Relaxed structures: Bi2Te2Se on MoO3

In the stack, the two sheets are strained by up to about 3% to share a cell.

The stack (Bi22Mo24O72Se11Te22), relaxed in r2SCAN+rVV10:
151
Lattice="11.1747 0 0 0.4113 15.4625 0 0 0 30.6699" pbc="T T F"
O 2.792 0.121 7.023
O 6.516 0.121 7.024
O 10.241 0.122 7.023
O 2.894 3.987 7.021
O 6.619 3.986 7.022
O 10.343 3.987 7.021
O 2.996 7.853 7.02
O 6.723 7.853 7.02
O 10.446 7.853 7.02
O 3.099 11.719 7.022
O 6.825 11.718 7.022
O 10.55 11.719 7.022
Mo 2.795 0.255 8.688
Mo 6.52 0.255 8.688
Mo 10.245 0.255 8.688
Mo 2.897 4.12 8.686
Mo 6.624 4.12 8.686
Mo 10.347 4.12 8.686
Mo 2.999 7.986 8.684
Mo 6.727 7.986 8.685
Mo 10.451 7.986 8.685
Mo 3.102 11.852 8.686
Mo 6.829 11.852 8.686
Mo 10.555 11.852 8.686
O 2.842 2.006 8.921
O 6.567 2.006 8.922
O 10.292 2.006 8.922
O 2.945 5.871 8.92
O 6.67 5.871 8.919
O 10.394 5.871 8.921
O 3.047 9.737 8.92
O 6.773 9.737 8.92
O 10.497 9.737 8.921
O 3.15 13.602 8.922
O 6.875 13.603 8.921
O 10.6 13.602 8.922
O 0.933 0.01 9.218
O 4.657 0.01 9.218
O 8.382 0.011 9.219
O 1.034 3.876 9.215
O 4.76 3.876 9.218
O 8.484 3.876 9.217
O 1.137 7.742 9.214
O 4.863 7.742 9.215
O 8.588 7.741 9.217
O 1.241 11.607 9.216
O 4.966 11.608 9.217
O 8.692 11.608 9.218
O 2.893 3.847 11.07
O 6.621 3.847 11.076
O 10.344 3.848 11.075
O 2.996 7.713 11.067
O 6.725 7.713 11.066
O 10.449 7.713 11.074
O 3.101 11.58 11.075
O 6.828 11.58 11.069
O 10.554 11.58 11.074
O 3.204 15.444 11.078
O 6.929 15.445 11.077
O 10.655 15.446 11.074
O 0.988 1.856 11.365
O 4.712 1.857 11.369
O 8.437 1.86 11.37
O 1.09 5.723 11.364
O 4.815 5.722 11.356
O 8.54 5.725 11.373
O 1.192 9.59 11.372
O 4.917 9.59 11.356
O 8.643 9.592 11.368
O 1.295 13.455 11.37
O 5.02 13.456 11.368
O 8.746 13.459 11.365
Mo 1.03 3.61 11.588
Mo 4.754 3.611 11.584
Mo 8.481 3.614 11.596
Mo 1.135 7.476 11.589
Mo 4.86 7.476 11.57
Mo 8.585 7.481 11.587
Mo 1.239 11.344 11.596
Mo 4.965 11.342 11.582
Mo 8.69 11.347 11.584
Mo 1.34 15.209 11.595
Mo 5.066 15.209 11.595
Mo 8.791 15.211 11.592
O 4.861 7.62 13.241
O 1.025 3.739 13.262
O 8.481 3.748 13.27
O 4.737 3.758 13.256
O 1.142 7.602 13.263
O 8.581 7.628 13.26
O 1.245 11.477 13.27
O 4.988 11.473 13.255
O 8.7 11.495 13.256
O 1.337 15.344 13.268
O 5.07 15.343 13.269
O 8.802 15.346 13.266
Te 2.722 0.633 16.382
Te 9.87 2.034 16.375
Te 5.854 3.436 16.398
Te 1.825 4.857 16.391
Te 8.969 6.243 16.391
Te 4.942 7.656 16.424
Te 0.913 9.071 16.391
Te 8.052 10.457 16.397
Te 4.024 11.876 16.402
Te 11.182 13.28 16.376
Te 7.152 14.68 16.383
Bi 0.311 0.175 18.147
Bi 7.462 1.577 18.16
Bi 3.435 2.983 18.16
Bi 10.582 4.386 18.156
Bi 6.562 5.79 18.177
Bi 2.526 7.197 18.172
Bi 9.679 8.604 18.161
Bi 5.653 10.013 18.178
Bi 1.622 11.418 18.16
Bi 8.776 12.827 18.154
Bi 4.748 14.231 18.161
Se 5.078 1.11 20.055
Se 1.055 2.509 20.053
Se 8.204 3.913 20.053
Se 4.171 5.326 20.055
Se 11.319 6.725 20.058
Se 7.294 8.138 20.056
Se 3.263 9.545 20.063
Se 10.414 10.946 20.059
Se 6.391 12.359 20.057
Se 2.363 13.761 20.059
Se 9.52 15.158 20.055
Bi 2.689 0.636 21.919
Bi 9.841 2.041 21.92
Bi 5.813 3.448 21.922
Bi 1.787 4.853 21.921
Bi 8.939 6.262 21.922
Bi 4.909 7.667 21.922
Bi 0.885 9.076 21.919
Bi 8.035 10.479 21.921
Bi 4.005 11.885 21.918
Bi 11.155 13.289 21.919
Bi 7.129 14.692 21.92
Te 0.283 0.18 23.698
Te 7.432 1.588 23.695
Te 3.407 2.994 23.696
Te 10.553 4.397 23.696
Te 6.527 5.805 23.695
Te 2.5 7.209 23.695
Te 9.647 8.615 23.697
Te 5.622 10.021 23.696
Te 1.597 11.425 23.698
Te 8.745 12.831 23.697
Te 4.721 14.239 23.696
